Relaxed surfaces of Hg2InAgTe4 (Pmn21)

Miller indices refer to the conventional cell with roughly a = 9.2 Å, b = 7.9 Å, c = 7.5 Å. A slab's termination, or an adsorbate's site, needn't be the most stable one. Unless it was free, the lattice is the bulk crystal's, which may come from another functional.

A (010) slab (4 Ag, 8 Hg, 4 In and 16 Te atoms), relaxed in r2SCAN+rVV10:
32
Lattice="7.5298 0 0 0 9.1619 0 0 0 27.5694" pbc="T T F"
Te 4.578 2.314 7.01
Te 4.578 6.848 7.01
Hg 7.091 2.175 7.987
Hg 7.091 6.987 7.987
Te 1.034 4.581 8.288
Ag 4.026 0 8.425
In 3.868 4.581 8.488
Te 1.143 0 8.707
Ag 0.075 4.581 10.875
Te 4.811 0 11.101
Te 4.821 4.581 11.131
In 0.091 0 11.344
Hg 3.802 2.272 12.434
Te 0.97 2.405 12.448
Te 0.97 6.757 12.448
Hg 3.802 6.89 12.434
Te 4.735 2.176 15.121
Hg 0.037 2.309 15.135
Hg 0.037 6.853 15.135
Te 4.735 6.986 15.121
In 3.856 4.581 16.226
Te 1.056 0 16.438
Te 1.046 4.581 16.469
Ag 3.84 0 16.694
Te 4.908 4.581 18.862
In 0.103 0 19.081
Ag 0.261 4.581 19.145
Te 4.798 0 19.281
Hg 3.326 2.406 19.582
Hg 3.326 6.756 19.582
Te 0.813 2.267 20.56
Te 0.813 6.895 20.56

A (110) slab (4 Ag, 8 Hg, 4 In and 16 Te atoms), relaxed in r2SCAN+rVV10:
32
Lattice="7.5298 0 0 0 12.1035 0 0 0 25.3062" pbc="T T F"
Te 1.007 11.467 7.142
Te 4.657 8.362 7.548
Ag 3.491 10.773 7.994
Hg 7.137 9.337 8.062
Te 0.954 3.537 8.517
Te 4.833 0.898 9.012
In 0.145 0.96 9.254
Hg 3.529 3.341 9.461
Te 1.012 7.65 9.951
In 3.8 7.755 10.115
Hg 0.102 5.057 10.717
Te 4.789 5.242 10.981
Hg 3.811 12.074 11.491
Te 0.991 12.085 11.728
Ag 0.102 9.443 11.811
Te 4.849 9.5 12.054
Te 1.084 4.304 13.253
Ag 3.867 4.361 13.496
Te 4.756 1.719 13.579
Hg 0.046 1.73 13.815
Te 1.024 8.562 14.325
Hg 3.867 8.748 14.589
In 0.035 6.049 15.192
Te 4.777 6.154 15.355
Hg 7.294 10.463 15.845
In 3.91 0.74 16.052
Te 1.068 0.803 16.295
Te 4.719 10.267 16.789
Hg 3.373 4.467 17.245
Ag 7.256 3.031 17.313
Te 0.892 5.442 17.758
Te 4.771 2.337 18.164

A (100) slab (4 Ag, 8 Hg, 4 In and 16 Te atoms), relaxed in r2SCAN+rVV10 with the first 16 atoms held:
32
Lattice="7.5298 0 0 0 7.9091 0 0 0 30.4784" pbc="T T F"
Hg 3.752 2.63 11.844
Te 4.687 5.3 11.781
Hg 7.517 5.279 11.809
Te 0.922 2.609 11.871
Te 4.755 1.272 14.117
Ag 7.529 1.26 14.117
In 3.78 6.547 14.117
Te 0.971 6.584 14.117
Te 0.922 2.609 16.362
Hg 3.752 2.63 16.389
Hg 7.517 5.279 16.424
Te 4.687 5.3 16.452
Te 4.736 1.325 18.697
In 0.015 1.362 18.697
Te 0.99 6.637 18.697
Ag 3.764 6.649 18.697
Te 4.608 5.542 6.892
Te 0.921 2.63 7.226
Hg 7.099 5.011 7.824
Hg 3.576 3.259 7.924
Ag 3.839 6.445 9.376
Te 4.689 1.261 9.533
In 7.509 1.384 9.537
Te 1.026 6.666 9.559
Te 4.702 5.162 20.865
Te 0.873 2.657 21.018
Hg 3.689 2.442 21.098
Hg 7.527 5.48 21.078
Ag 7.263 0.718 22.597
In 3.471 6.909 22.593
Te 4.711 1.274 23.428
Te 0.964 6.373 23.527

A (210) slab (6 Ag, 12 Hg, 6 In and 24 Te atoms), relaxed in r2SCAN+rVV10:
48
Lattice="7.5298 0 0 0 18.2799 0 0 0 23.7548" pbc="T T F"
Te 0.831 5.658 6.862
Te 0.956 1.108 6.976
Te 0.813 10.437 7.026
Te 0.814 14.807 7.182
Hg 3.296 5.671 7.929
Ag 3.289 10.075 8.031
Hg 3.408 14.871 8.045
In 3.423 1.194 8.069
Hg 0.389 7.986 8.271
Ag 0.235 3.426 8.357
Te 4.721 12.458 8.513
Te 4.876 17.174 8.529
Te 4.835 7.919 8.624
Hg 0.364 17.203 8.618
Te 4.896 3.437 8.664
In 0.048 12.531 8.677
Te 1.014 3.396 11.043
Te 1.01 8.019 11.104
Ag 3.866 17.273 11.119
In 3.811 7.912 11.219
Hg 3.766 12.552 11.181
Te 0.935 12.499 11.333
Te 1.072 17.187 11.3
Hg 3.849 3.451 11.387
Hg 0.084 5.689 12.368
Te 4.7 14.921 12.422
In 0.046 1.228 12.536
Te 4.837 10.233 12.455
Ag 0.101 10.147 12.636
Hg 0.001 14.868 12.574
Te 4.775 1.121 12.65
Te 4.779 5.744 12.712
Te 1.07 1.221 15.13
Te 1.131 5.703 15.09
Hg 4.129 10.217 15.137
In 3.813 14.889 15.078
Te 1.111 10.246 15.225
Te 0.957 14.962 15.241
Ag 4 5.714 15.398
Hg 4.154 1.154 15.484
In 7.188 7.946 15.686
Hg 7.173 12.549 15.71
Ag 7.053 17.345 15.724
Hg 7.061 3.469 15.826
Te 4.579 12.613 16.573
Te 4.577 16.983 16.729
Te 4.72 8.032 16.779
Te 4.596 3.482 16.892

A (100) slab (8 Ag, 16 Hg, 8 In and 32 Te atoms), relaxed in r2SCAN+rVV10:
64
Lattice="7.5298 0 0 0 15.8182 0 0 0 32.814" pbc="T T F"
Te 4.659 13.613 7.002
Te 0.955 10.729 7.275
Hg 3.609 11.313 7.956
Hg 7.126 13.079 7.972
Te 0.847 6.65 9.22
Te 4.821 1.525 9.313
Te 4.779 9.25 9.441
In 0.105 9.309 9.522
Ag 4.085 14.663 9.509
Te 1.189 14.6 9.722
Ag 3.352 6.984 10.173
In 7.275 1.045 10.37
Hg 3.739 2.366 11.71
Hg 7.447 5.862 11.676
Te 4.685 5.256 11.803
Hg 3.854 10.466 11.817
Te 4.757 13.188 11.781
Te 0.996 2.945 11.885
Te 0.999 10.457 11.921
Hg 0.068 13.093 11.935
Ag 0.068 1.312 13.908
Te 4.812 1.26 14.069
In 3.804 6.554 14.091
In 3.829 14.445 14.107
Te 0.99 6.573 14.168
Ag 7.529 9.141 14.154
Te 4.764 9.2 14.17
Te 1.014 14.531 14.173
Te 0.937 2.533 16.311
Hg 3.766 2.62 16.335
Hg 7.494 5.17 16.422
Te 4.679 5.282 16.44
Te 0.914 10.536 16.374
Hg 3.729 10.648 16.392
Hg 0.001 13.198 16.479
Te 4.702 13.286 16.503
Te 4.779 1.287 18.641
Te 1 6.619 18.644
Te 4.755 9.245 18.646
In 0.064 1.373 18.707
Ag 3.764 6.677 18.66
In 0.039 9.264 18.723
Te 1.047 14.559 18.745
Ag 3.833 14.506 18.906
Hg 3.833 2.725 20.879
Te 4.764 5.361 20.893
Te 4.761 12.873 20.929
Te 0.992 2.63 21.033
Hg 0.089 5.352 20.997
Te 0.92 10.562 21.011
Hg 3.682 9.956 21.137
Hg 7.504 13.452 21.104
In 3.51 14.773 22.444
Ag 7.117 8.834 22.641
Te 4.954 1.218 23.092
Ag 0.32 1.156 23.305
In 3.87 6.509 23.291
Te 1.014 6.568 23.373
Te 1.056 14.293 23.501
Te 4.612 9.169 23.594
Hg 3.361 2.739 24.842
Hg 7.374 4.506 24.858
Te 4.72 5.089 25.539
Te 0.894 2.206 25.812
